Relaxed crystal structures

Co10SnGe2O16 (R-3m), relaxed in r2SCAN+U:
{"group": "R-3m", "cell": {"a": 6.001, "c": 29.171}, "sites": [["Co", "3a", 0, 0, 0], ["Co", "9d", 0.5, 0, 0.5], ["Co", "18h", 0.1646, 0.8354, 0.5866], ["Sn", "3b", 0, 0, 0.5], ["Ge", "6c", 0, 0, 0.311], ["O", "6c", 0, 0, 0.1232], ["O", "6c", 0, 0, 0.3725], ["O", "18h", 0.1594, 0.8406, 0.4592], ["O", "18h", 0.1638, 0.8362, 0.7072]]}
